Relaxed structures: amorphous SiO2/HfO2 with an oxide layer of 75% Ti and 25% Ba

Each slab has the added oxide between SiO2 below and HfO2 above. Learned potentials melted, quenched and relaxed it. DFT then relaxed only its middle, for up to 12 steps.

A slab (Ba2Hf24O110Si24Ti6), relaxed in r2SCAN:
166
Lattice="10.5 0 0 0 10.5 0 0 0 29" pbc="T T F"
O 1.223 1.496 5.32
O 0.797 4.043 5.312
O 8.543 4.627 5.288
O 10.306 6.548 5.311
O 5.775 4.204 5.549
O 3.434 2.932 5.604
O 0.224 9.252 5.648
Si 10.056 5 5.793
Si 1.808 2.898 5.928
Si 1.114 0.074 6.101
Si 7.151 4.893 6.112
O 6.842 6.506 6.145
O 2.092 7.518 6.141
Si 0.482 7.724 6.193
O 2.669 10.062 6.154
Si 4.738 3.371 6.507
O 4.549 8.046 6.45
Si 3.081 8.616 6.788
Si 5.918 7.465 7.082
O 5.706 2.26 7.277
O 10.038 4.964 7.424
O 0.391 0.531 7.469
O 1.788 3.089 7.566
O 7.397 4.171 7.559
O 6.677 8.809 7.563
O 8.363 1.619 7.654
O 4.088 4.281 7.703
O 0.072 7.45 7.768
Si 7.131 2.637 8.044
Si 9.507 0.617 8.276
Si 2.647 4.184 8.438
O 1.87 5.605 8.428
Si 0.286 5.98 8.449
O 5.611 6.534 8.374
O 2.691 8.867 8.354
O 8.942 9.605 8.381
Si 7.537 9.067 8.909
O 7.011 2.568 9.623
O 7.634 7.718 9.717
O 6.659 10.155 9.735
O 9.873 1.163 9.75
O 2.796 3.588 9.937
O 10.111 5.762 9.881
Si 6.449 6.609 9.891
Si 2.516 9.018 9.924
O 1.558 10.262 10.337
O 7.431 5.406 10.366
O 4.005 9.562 10.353
O 1.962 7.734 10.705
Si 5.401 10.28 10.71
Si 0.122 0.299 10.877
O 5.117 1.336 10.989
Si 6.165 2.607 10.972
O 5.194 3.883 11
Si 8.96 5.56 11.019
O 5.608 7.129 11.226
Si 3.606 3.952 11.298
O 9.648 9.614 11.385
O 3.34 5.459 11.715
O 9.174 4.136 11.753
O 9.152 6.86 11.981
O 0.557 1.264 12.099
O 7.134 2.495 12.225
O 5.71 9.616 12.156
Hf 2.108 6.781 12.473
Si 5.239 8.086 12.517
O 3.216 2.978 12.561
Ti 9.58 8.45 12.817
Si 8.305 3.41 12.945
O 3.667 8.033 12.882
Ba 3.051 0.285 13.068
O 1.054 5.195 13.205
O 0.79 8.086 13.454
Si 10.457 1.264 13.641
O 9.2 2.254 13.686
O 7.693 4.437 13.948
O 5.931 7.99 13.992
Hf 2.125 3.856 14.051
O 8.337 8.402 14.11
O 10.241 10.24 14.056
O 1.239 1.901 14.434
O 3.284 5.308 14.825
Si 7.024 8.914 14.903
O 6.954 0.03 15.009
Ba 6.027 5.555 15.187
Ti 0.831 8.833 15.338
O 2.135 10.146 15.548
O 1.42 7.239 15.913
O 2.087 3.447 16.089
Ti 7.45 1.41 16.268
O 9.764 8.874 16.306
O 6.107 2.586 16.41
O 6.752 8.301 16.387
O 8.987 2.32 16.617
Hf 1.939 1.435 16.741
Hf 2.392 5.481 16.688
O 6.52 5.271 17.608
O 8.967 5.971 17.602
Ti 9.373 7.717 17.633
O 7.273 0.359 17.818
O 3.57 1.625 17.834
O 3.941 4.718 17.865
O 0.795 4.911 17.892
O 3.086 7.053 17.856
O 1.176 10.228 17.981
O 0.763 2.14 18.191
Hf 9.671 3.491 18.18
Hf 5.598 3.55 18.159
Hf 6.218 8.91 18.296
O 4.164 9.43 18.293
O 0.431 7.768 18.63
Ti 2.304 8.688 18.644
O 7.652 3.264 18.734
O 8.013 7.98 18.864
Hf 7.446 5.937 19.208
O 5.697 7.278 19.291
Hf 4.185 0.624 19.468
Ti 0.389 0.698 19.54
Hf 4.021 6.112 19.499
Hf 7.625 1.354 19.624
O 5.636 2.071 19.575
Hf 0.762 6.032 19.598
O 9.535 2.149 19.751
O 9.438 5.026 19.927
O 9.41 10.227 19.907
O 5.729 4.821 19.979
O 6.021 10.127 19.968
O 2.324 10.329 20.033
O 2.382 4.939 20.061
O 2.455 7.61 20.098
O 0.608 0.824 21.642
O 4.114 0.821 21.637
O 7.619 0.821 21.637
O 4.124 6.076 21.642
O 7.618 6.074 21.646
O 0.617 6.077 21.651
O 4.118 3.547 21.828
O 7.617 3.546 21.837
O 0.615 3.55 21.84
O 0.613 8.796 21.843
O 4.114 8.796 21.836
O 7.617 8.793 21.838
Hf 2.368 4.666 22.127
Hf 5.868 4.665 22.125
Hf 9.365 4.666 22.132
Hf 2.364 9.913 22.125
Hf 5.866 9.909 22.119
Hf 9.364 9.913 22.126
Hf 0.614 2.078 23.227
Hf 4.116 2.078 23.219
Hf 7.615 2.073 23.223
Hf 0.615 7.329 23.236
Hf 4.117 7.327 23.229
Hf 7.615 7.326 23.233
O 2.364 0.786 23.593
O 5.867 0.782 23.589
O 9.361 0.783 23.6
O 2.369 3.226 23.648
O 5.863 3.224 23.649
O 2.374 6.035 23.601
O 5.867 6.032 23.602
O 9.365 6.034 23.608
O 9.363 3.225 23.657
O 2.365 8.477 23.657
O 5.865 8.475 23.652
O 9.363 8.477 23.661

A slab (Ba2Hf24O110Si24Ti6), relaxed in r2SCAN:
166
Lattice="10.5 0 0 0 10.5 0 0 0 29" pbc="T T F"
O 5.078 5.465 5.214
O 4.267 8.167 5.16
O 4.216 2.88 5.288
O 3.462 0.288 5.403
O 9.48 2.924 5.6
O 1.594 2.156 5.682
O 6.843 3.628 5.653
Si 5.203 6.975 5.839
O 1.657 8.867 5.799
Si 5.261 3.991 5.914
O 6.788 7.422 5.942
Si 3.259 9.254 5.91
O 10.28 0.239 6.035
Si 3.172 1.799 5.959
O 8.656 5.58 6.123
Si 0.085 1.847 6.231
Si 8.335 3.964 6.227
O 9.494 8.159 6.171
Si 0.212 9.227 6.523
Si 8.275 7.118 6.603
O 4.516 6.729 7.279
O 4.916 3.97 7.526
O 3.715 9.208 7.481
O 3.427 1.845 7.57
O 0.013 2.103 7.833
O 8.313 3.641 7.808
O 0.502 9.185 8.141
O 8.092 7.309 8.224
Si 3.869 7.798 8.279
Si 4.4 2.756 8.499
Si 9.313 2.744 8.701
O 2.362 7.375 8.707
O 5.733 1.923 8.894
O 8.349 1.558 9.216
Si 1.021 8.117 9.262
O 10.423 6.923 9.432
O 4.886 8.065 9.454
O 3.569 3.482 9.691
Si 8.839 7.198 9.68
Si 6.884 1.257 9.813
O 10.043 3.349 9.998
O 6.842 10.157 9.965
O 8.864 8.627 10.456
O 8.14 6.105 10.665
O 1.276 8.884 10.687
O 0.478 0.861 10.895
Si 5.028 8.324 11.002
O 3.681 1.534 11.236
Si 0.151 2.426 11.188
Si 3.15 3.044 11.189
Si 7.609 9.356 11.18
O 6.871 1.709 11.361
O 6.555 8.159 11.46
O 4.513 9.729 11.523
O 1.564 3.123 11.572
O 4.258 7.152 11.784
Si 0.92 10.049 11.775
O 7.404 3.962 11.926
Si 7.759 5.502 12.129
Si 3.783 0.372 12.337
O 9.495 2.391 12.335
O 3.932 3.862 12.326
Si 7.846 2.489 12.376
O 7.953 10.062 12.565
O 2.259 10.427 12.668
O 6.433 6.057 12.966
O 10.458 9.75 13.021
O 8.991 5.53 13.179
Si 4.995 6.814 13.177
O 4.448 0.848 13.727
O 7.536 2.018 13.9
Si 3.703 4.254 13.881
O 3.846 5.891 13.857
O 5.16 8.102 14.14
O 8.888 7.84 14.213
Ti 8.94 9.552 14.152
O 2.308 3.907 14.543
O 5.026 3.856 14.771
Ti 8.53 6.134 14.871
Ba 1.241 1.549 15.086
O 7.563 4.426 15.331
O 7.208 9.622 15.307
Ti 5.045 1.109 15.465
Ti 7.841 2.664 15.568
Ba 1.835 6.273 15.665
O 6.898 6.73 15.726
Ti 6.016 8.454 15.739
O 9.909 9.982 15.783
Ti 5.798 5.113 15.903
O 9.524 2.582 16.128
O 9.775 6.028 16.1
O 3.782 2.044 16.223
O 4.447 6.25 16.302
O 4.746 9.945 16.314
O 6.4 1.917 16.482
O 0.713 1.115 17.746
O 5.747 4.521 17.692
O 0.525 7.832 17.765
O 5.741 7.982 17.85
Hf 9.857 9.698 17.763
O 0.499 4.457 17.929
O 3.212 4.511 18.029
O 3.151 7.896 18.038
O 8.517 8.049 17.974
O 8.618 0.887 18.081
Hf 4.327 2.792 18.143
O 8.459 4.409 18.058
Hf 9.824 2.714 18.226
Hf 9.723 6.194 18.21
O 3.511 0.9 18.332
Hf 4.34 9.549 18.313
Hf 4.442 6.248 18.358
O 5.978 2.562 19.311
O 5.952 9.928 19.406
Hf 1.822 0.947 19.493
Hf 7.098 4.424 19.473
Hf 1.784 4.463 19.534
Hf 1.7 7.953 19.505
Hf 7.178 8.013 19.453
O 0.646 9.737 19.463
Hf 7.306 0.935 19.575
O 0.614 6.208 19.747
O 5.955 6.178 19.674
O 0.687 2.677 19.774
O 3.219 2.795 19.924
O 8.425 6.238 19.903
O 8.463 2.715 19.977
O 3.151 6.205 19.986
O 3.131 9.588 20.01
O 8.391 9.665 20.037
O 2.012 0.953 21.636
O 7.261 0.95 21.637
O 2.012 4.451 21.638
O 7.259 4.452 21.638
O 7.262 7.948 21.636
O 2.011 7.952 21.636
O 9.792 0.949 21.836
O 4.539 0.953 21.837
O 9.789 4.447 21.837
O 4.539 4.455 21.837
O 9.79 7.95 21.834
O 4.54 7.953 21.835
Hf 3.429 2.703 22.121
Hf 8.678 2.698 22.122
Hf 3.428 6.204 22.122
Hf 8.679 6.199 22.121
Hf 3.429 9.702 22.121
Hf 8.68 9.701 22.121
Hf 0.768 0.948 23.224
Hf 6.014 0.951 23.224
Hf 0.765 4.447 23.224
Hf 6.014 4.452 23.225
Hf 0.764 7.948 23.223
Hf 6.017 7.951 23.223
O 2.063 2.7 23.594
O 4.869 2.704 23.649
O 7.309 2.7 23.593
O 10.122 2.697 23.649
O 2.063 6.202 23.595
O 4.872 6.205 23.648
O 7.313 6.203 23.596
O 10.122 6.199 23.646
O 2.063 9.7 23.594
O 4.871 9.701 23.648
O 7.312 9.703 23.593
O 10.122 9.698 23.648

A slab (Ba2Hf24O110Si24Ti6), relaxed in r2SCAN:
166
Lattice="10.5 0 0 0 10.5 0 0 0 29" pbc="T T F"
O 6.141 0.869 5.209
O 4.824 8.987 5.33
O 6.362 3.542 5.435
O 5.346 5.989 5.387
O 8.602 1.873 5.495
O 3.577 0.885 5.829
Si 7.016 2.098 5.835
Si 4.957 0.007 5.937
O 0.947 1.643 5.97
O 10.083 3.88 5.958
O 9.335 6.486 6.02
Si 5.143 7.518 5.997
O 1.465 5.712 6.063
Si 9.977 2.309 6.304
Si 5.979 4.816 6.365
Si 10.425 5.354 6.515
O 6.708 7.78 6.477
Si 2.174 0.802 6.649
O 1.809 9.721 6.621
Si 7.979 6.825 6.895
O 3.753 7.246 6.86
O 7.331 5.355 7.084
Si 2.366 6.455 7.214
O 6.782 2.084 7.448
O 5.356 10.391 7.534
O 5.014 4.557 7.645
O 1.222 7.476 7.759
O 9.706 1.882 7.851
Si 1.21 9.049 7.969
O 10.347 5.186 8.13
O 2.41 1.189 8.246
O 8.545 7.534 8.215
O 10.334 9.829 8.244
Si 6.513 0.741 8.305
O 2.702 5.34 8.341
O 7.905 10.429 8.324
Si 9.359 0.531 8.685
Si 4.13 4.897 8.962
O 1.699 3.453 9.327
Si 0.555 4.647 9.524
O 1.664 8.815 9.588
O 6.015 1.227 9.724
Si 2.187 1.931 9.681
O 4.92 6.154 9.673
Si 8.296 7.672 9.817
O 9.11 1.114 10.181
O 4.135 3.814 10.153
O 1.014 6.029 10.293
O 7.54 6.312 10.344
O 7.269 8.85 10.306
O 9.99 3.742 10.424
O 3.455 1.377 10.507
Si 0.869 7.681 10.531
O 9.753 7.927 10.455
O 0.996 1.462 10.656
Si 4.972 1.071 10.927
Si 10.074 2.184 10.924
Si 6.005 6.209 10.889
O 5.101 10.059 11.454
Si 6.3 8.972 11.627
Si 4.667 3.744 11.728
O 5.902 4.842 11.784
O 5.668 7.489 11.814
O 5.384 2.279 11.945
O 1.375 8.044 12.01
O 9.719 2.153 12.506
O 3.597 3.966 12.853
O 7.162 9.434 12.878
O 2.905 6.362 13.296
Si 1.992 7.668 13.456
O 1.459 1.171 13.738
Si 10.382 1.427 13.827
O 2.981 8.869 14.008
Ba 7.516 3.617 14.07
O 9.591 0.041 14.166
Ti 7.8 10.167 14.4
Ti 3.368 5.027 14.477
O 0.792 7.473 14.525
Ti 2.746 0.154 14.651
O 6.986 1.208 14.749
O 9.69 4.943 14.769
O 8.504 7.655 14.842
O 9.975 2.384 15.061
O 5.062 4.485 15.109
O 4.43 0.466 15.178
O 2.083 3.875 15.153
O 5.567 7.937 15.322
Ti 9.928 6.606 15.393
Ti 0.466 3.841 15.884
O 3.123 6.386 15.942
Hf 3.906 8.479 16.102
O 7.511 9.784 16.194
O 2.139 10.005 16.152
Hf 7.214 7.755 16.391
Hf 5.9 0.85 16.688
O 0.633 5.505 16.751
Ba 10.121 0.355 17.017
O 7.02 3.079 17
Hf 5.401 4.299 17.054
O 8.899 6.617 17.075
O 6.378 6.045 17.279
O 4.924 9.768 17.449
O 0.464 2.836 17.482
O 4.682 2.288 17.613
O 3.799 7.624 17.912
Hf 2.378 6.203 17.951
O 0.728 7.593 18.041
O 3.646 4.613 18.247
O 7.419 0.831 18.33
O 7.329 8.213 18.416
Ti 9.961 6.036 18.498
O 8.758 4.585 18.9
Hf 7.499 2.801 19.101
O 6.063 4.367 19.202
O 0.976 5.083 19.192
Hf 7.117 6.197 19.18
O 9.69 9.812 19.363
O 2.473 9.905 19.401
Hf 4.156 3.022 19.461
Hf 0.505 3.182 19.461
Hf 4.191 8.835 19.512
Hf 0.908 8.796 19.623
Hf 7.601 9.729 19.64
O 9.312 2.132 19.914
O 2.281 2.328 19.878
O 9.19 6.952 19.905
O 5.813 2.049 20.044
O 5.627 7.086 20.04
O 2.392 7.268 19.988
O 5.722 9.899 20.095
O 0.547 3.229 21.617
O 4.041 3.232 21.615
O 7.549 3.229 21.614
O 0.546 8.479 21.612
O 4.041 8.481 21.612
O 7.548 8.479 21.61
O 0.55 0.703 21.807
O 4.049 0.706 21.806
O 7.55 0.704 21.808
O 0.551 5.951 21.808
O 4.048 5.955 21.807
O 7.551 5.953 21.802
Hf 2.299 1.823 22.1
Hf 5.8 1.821 22.098
Hf 9.301 1.821 22.1
Hf 2.299 7.072 22.099
Hf 5.801 7.071 22.093
Hf 9.301 7.07 22.095
Hf 0.55 4.486 23.201
Hf 4.049 4.489 23.198
Hf 7.551 4.487 23.195
Hf 0.549 9.734 23.197
Hf 4.048 9.738 23.196
Hf 7.55 9.733 23.195
O 2.3 0.387 23.626
O 5.799 0.385 23.625
O 9.3 0.384 23.627
O 2.298 3.196 23.572
O 5.798 3.197 23.566
O 9.3 3.194 23.57
O 2.302 5.638 23.628
O 5.802 5.637 23.622
O 9.298 5.636 23.624
O 2.297 8.445 23.568
O 5.799 8.445 23.561
O 9.299 8.442 23.564

A slab (Ba2Hf24O110Si24Ti6), relaxed in r2SCAN:
166
Lattice="10.5 0 0 0 10.5 0 0 0 29" pbc="T T F"
O 1.266 4.502 5.172
O 9.204 5.132 5.349
O 0.423 7.21 5.281
O 2.024 1.841 5.498
O 6.231 4.824 5.537
O 7.524 7.031 5.606
O 1.295 9.807 5.565
Si 0.225 5.643 5.737
O 9.134 9.117 5.72
O 6.347 9.361 5.687
O 3.734 3.728 5.881
Si 7.704 5.474 5.943
Si 2.143 3.384 6.001
Si 0.193 8.676 6.005
O 3.873 10.435 6.089
Si 2.305 0.413 6.231
Si 7.675 8.526 6.167
Si 4.957 4.532 6.566
Si 5.14 9.681 6.762
O 4.251 5.845 7.204
O 0.579 5.734 7.33
O 1.551 3.405 7.543
O 7.866 5.01 7.492
O 4.654 8.32 7.501
O 0.396 8.59 7.597
O 2.048 0.667 7.815
O 5.615 3.677 7.782
O 7.579 8.41 7.793
O 5.914 10.472 7.964
O 7.849 2.363 8.231
Si 7.139 3.821 8.311
Si 4.088 7.032 8.291
Si 1.022 4.642 8.455
O 2.556 7.418 8.642
Si 7.001 9.549 8.787
Si 1.189 8.236 8.945
Si 2.924 0.969 9.225
O 10.213 4.593 9.432
O 8.182 10.419 9.371
Si 8.433 1.517 9.495
O 10.035 1.468 9.53
O 2.236 4.955 9.502
O 3.914 2.224 9.582
O 4.821 6.604 9.645
O 3.873 10.215 9.643
O 0.266 7.172 9.821
O 1.011 9.552 9.848
O 7.11 4.282 9.866
O 6.188 8.923 10.023
Si 0.48 0.481 10.419
O 1.84 1.315 10.368
Si 10.231 5.829 10.54
O 7.682 1.995 10.838
Si 4.881 9.603 10.766
Si 2.311 4.937 11.141
Si 3.921 2.525 11.213
Si 6.929 3.402 11.22
Si 4.615 6.889 11.258
O 4.019 8.416 11.394
O 5.348 3.229 11.506
O 8.986 5.944 11.502
O 2.744 3.507 11.674
O 0.815 5.276 11.692
O 3.346 5.995 11.742
O 10.329 0.251 11.863
O 5.718 10.42 11.922
O 5.888 6.684 12.137
O 3.73 1.269 12.223
Ba 7.951 8.495 12.304
O 7.541 3.967 12.585
O 10.114 2.748 12.765
Ti 9.348 4.443 12.89
Si 4.898 0.655 13.186
Si 10.308 1.208 13.239
O 7.901 6.701 13.879
O 1.241 0.965 13.989
O 9.083 0.566 14.074
O 5.513 1.783 14.166
Ba 5.743 5.183 14.297
O 4.605 9.988 14.282
O 9.461 4.871 14.515
O 1.839 8.934 15.2
Ti 8.707 6.623 15.423
O 8.786 8.633 15.376
Ti 1.713 0.185 15.577
Ti 8.838 10.322 15.81
Hf 5.196 0.569 15.886
O 3.321 6.272 15.995
Ti 1.829 7.261 15.957
O 0.16 6.492 16.069
O 7.199 0.664 16.169
O 7.228 5.96 16.206
O 0.057 0.561 16.288
O 3.262 0.97 16.274
O 5.351 9.999 17.703
O 5.196 1.947 17.813
O 1.864 7.535 17.753
O 5.262 4.801 17.89
O 5.33 7.319 17.919
O 8.785 7.342 17.89
O 8.809 10.063 17.889
O 1.794 2.142 18.033
O 8.817 2.054 18.018
O 8.895 4.858 18.004
O 1.783 4.997 18.017
O 1.853 10.207 17.981
Hf 3.649 6.138 18.135
Hf 0.005 6.141 18.227
Hf 7.038 6.159 18.229
Hf 7.097 0.941 18.301
Hf 0.065 0.992 18.371
Ti 3.362 1.065 18.372
Hf 5.27 3.508 19.42
Hf 8.806 8.719 19.431
Hf 5.304 8.767 19.372
Hf 8.799 3.532 19.473
Hf 1.788 3.618 19.477
Hf 1.845 8.822 19.457
O 0.117 7.666 19.609
O 3.532 7.665 19.614
O 3.546 2.386 19.697
O 6.987 2.421 19.671
O 7.054 7.675 19.69
O 0.06 2.455 19.789
O 3.595 10.252 19.828
O 0.058 4.95 19.935
O 3.589 4.919 19.878
O 7.025 4.915 19.885
O 0.037 10.173 19.912
O 7.037 10.179 19.871
O 1.805 3.8 21.567
O 5.308 3.792 21.57
O 8.805 3.795 21.567
O 1.8 9.046 21.567
O 5.306 9.043 21.572
O 8.796 9.046 21.57
O 1.805 1.07 21.769
O 5.305 1.067 21.776
O 8.803 1.071 21.771
O 1.803 6.323 21.753
O 5.302 6.317 21.761
O 8.8 6.32 21.757
Hf 0.051 5.205 22.045
Hf 3.551 5.203 22.051
Hf 7.052 5.201 22.051
Hf 0.052 10.456 22.056
Hf 3.553 10.456 22.063
Hf 7.054 10.453 22.064
Hf 1.801 7.787 23.146
Hf 8.801 7.785 23.149
Hf 1.805 2.542 23.153
Hf 5.307 2.538 23.157
Hf 8.807 2.541 23.155
Hf 5.303 7.784 23.151
O 0.054 3.831 23.518
O 3.552 3.83 23.523
O 7.057 3.829 23.525
O 0.048 9.075 23.521
O 3.548 9.074 23.525
O 7.05 9.073 23.53
O 0.056 1.39 23.584
O 3.554 1.39 23.589
O 7.056 1.388 23.592
O 0.053 6.635 23.573
O 3.549 6.634 23.577
O 7.052 6.633 23.577

A slab (Ba2Hf24O110Si24Ti6), relaxed in r2SCAN:
166
Lattice="10.5 0 0 0 10.5 0 0 0 29" pbc="T T F"
O 4.432 2.27 5.098
O 1.666 3.479 5.215
O 6.175 0.134 5.384
O 9.395 3.806 5.443
O 7.003 2.709 5.516
Si 5.783 1.675 5.825
Si 3.135 2.977 5.831
O 8.606 9.774 5.767
O 6.801 7.912 6.04
O 7.207 5.324 6.058
O 0.163 8.031 6.09
Si 0.353 3.848 6.167
Si 7.929 3.869 6.169
Si 7.053 9.508 6.21
O 0.58 0.2 6.324
O 3.737 4.37 6.396
O 2.503 6.864 6.543
Si 10.016 9.482 6.507
O 2.725 1.775 6.837
O 0.433 5.36 6.783
Si 6.63 6.561 6.945
Si 0.928 6.899 6.996
Si 3.577 5.791 7.142
O 5.041 6.431 7.234
Si 1.262 1.297 7.327
O 0.365 2.667 7.313
O 5.627 1.62 7.46
O 8.175 3.65 7.756
O 6.676 9.743 7.783
O 9.646 9.429 8.075
O 7.392 6.573 8.39
Si 6.426 0.661 8.518
O 2.892 5.455 8.574
O 0.65 7.372 8.552
O 1.536 0.612 8.755
O 7.923 1.244 8.78
Si 8.137 2.833 9.143
Si 10.283 8.52 9.28
O 5.442 0.33 9.736
O 9.555 3.004 9.902
Si 7.593 7.123 9.889
O 8.98 7.939 10.075
O 6.962 3.159 10.249
Si 3.063 5.511 10.183
Si 1.497 0.286 10.321
O 0.79 9.308 10.296
O 6.233 7.884 10.437
O 4.611 5.71 10.637
O 2.146 6.696 10.767
O 3.018 0.575 10.869
O 2.463 4.138 10.856
O 7.341 5.877 10.942
Si 4.662 0.453 11.134
O 0.4 1.121 11.195
Si 5.845 6.516 11.329
Si 9.871 2.371 11.358
Si 6.87 2.626 11.814
O 5.53 1.649 11.877
O 8.412 1.904 11.995
O 4.752 9.653 12.085
O 0.198 3.453 12.229
Si 1.752 3.948 12.301
Si 1.639 7.072 12.267
O 0.233 7.664 12.508
O 5.615 6.739 12.888
O 2.878 7.915 12.887
O 6.729 3.68 13.016
O 1.6 5.462 12.992
O 2.618 2.994 13.249
Ba 9.143 9.442 13.231
Si 3.817 9.139 13.326
O 2.891 10.409 13.759
Ti 3.165 1.594 14.354
O 7.655 7.629 14.463
Ti 5.919 7.327 14.633
O 4.764 8.735 14.565
Ti 6.761 4.354 14.803
O 0.166 10.389 14.788
O 4.775 1.579 14.974
Ti 1.133 5.555 14.98
O 2.671 6.281 15.229
O 8.245 5.139 15.312
O 10.339 6.693 15.327
O 5.478 5.634 15.375
O 7.124 0.065 15.527
O 0.974 3.892 15.829
O 2.116 1.539 15.897
O 6.846 3.103 16.039
Ti 8.651 6.934 16.05
Hf 1.109 10.165 16.38
O 3.493 3.642 16.527
O 9.157 8.723 16.563
Hf 5.934 1.441 16.653
Si 2.05 2.982 16.745
O 6.773 7.813 16.834
Hf 3.704 5.648 16.857
Ti 7.564 9.679 16.965
Ba 9.305 3.247 17.306
O 1.185 8.302 17.26
O 4.019 7.591 17.382
O 7.832 1.147 17.73
O 10.486 0.311 17.812
O 1.997 5.665 17.84
O 8.91 6.415 17.825
O 5.798 10.165 17.788
O 2.813 10.384 18.139
O 1.449 2.612 18.173
O 5.052 2.24 18.343
O 5.166 5.504 18.352
Hf 5.727 7.552 18.571
Hf 10.032 8.302 18.555
Hf 2.675 8.354 18.726
O 8.291 9.289 18.989
Hf 1.359 0.783 19.448
O 7.238 4.045 19.434
Hf 4.758 0.398 19.527
O 10.203 4.432 19.513
Hf 8.35 0.653 19.627
Hf 5.194 3.88 19.558
O 4.544 8.884 19.589
O 0.971 9.262 19.648
Hf 1.643 5.11 19.731
Hf 8.539 5.519 19.736
O 3.263 4.058 19.938
O 10.06 1.551 20.127
O 2.763 6.887 20.1
O 6.87 6.891 20.056
O 10.079 7.005 20.103
O 6.55 1.287 20.198
O 3.157 1.377 20.21
O 1.406 0.316 21.793
O 4.907 0.32 21.792
O 8.414 0.316 21.793
O 1.405 5.566 21.794
O 4.904 5.569 21.791
O 8.414 5.567 21.793
O 1.406 2.844 21.989
O 4.902 2.847 21.985
O 8.403 2.844 21.99
O 1.402 8.094 21.992
O 4.902 8.096 21.989
O 8.399 8.093 21.991
Hf 3.153 1.733 22.276
Hf 6.652 1.734 22.277
Hf 10.154 1.731 22.276
Hf 3.151 6.984 22.278
Hf 6.65 6.983 22.279
Hf 10.151 6.981 22.279
Hf 1.405 4.318 23.378
Hf 4.903 4.319 23.376
Hf 8.406 4.318 23.377
Hf 1.403 9.569 23.378
Hf 4.903 9.569 23.378
Hf 8.403 9.568 23.378
O 3.153 0.363 23.749
O 6.655 0.363 23.747
O 6.654 5.612 23.748
O 10.155 0.361 23.75
O 3.155 3.172 23.802
O 6.651 3.173 23.802
O 10.155 3.172 23.8
O 3.153 5.614 23.75
O 10.155 5.612 23.753
O 3.154 8.423 23.803
O 6.649 8.422 23.805
O 10.15 8.421 23.803
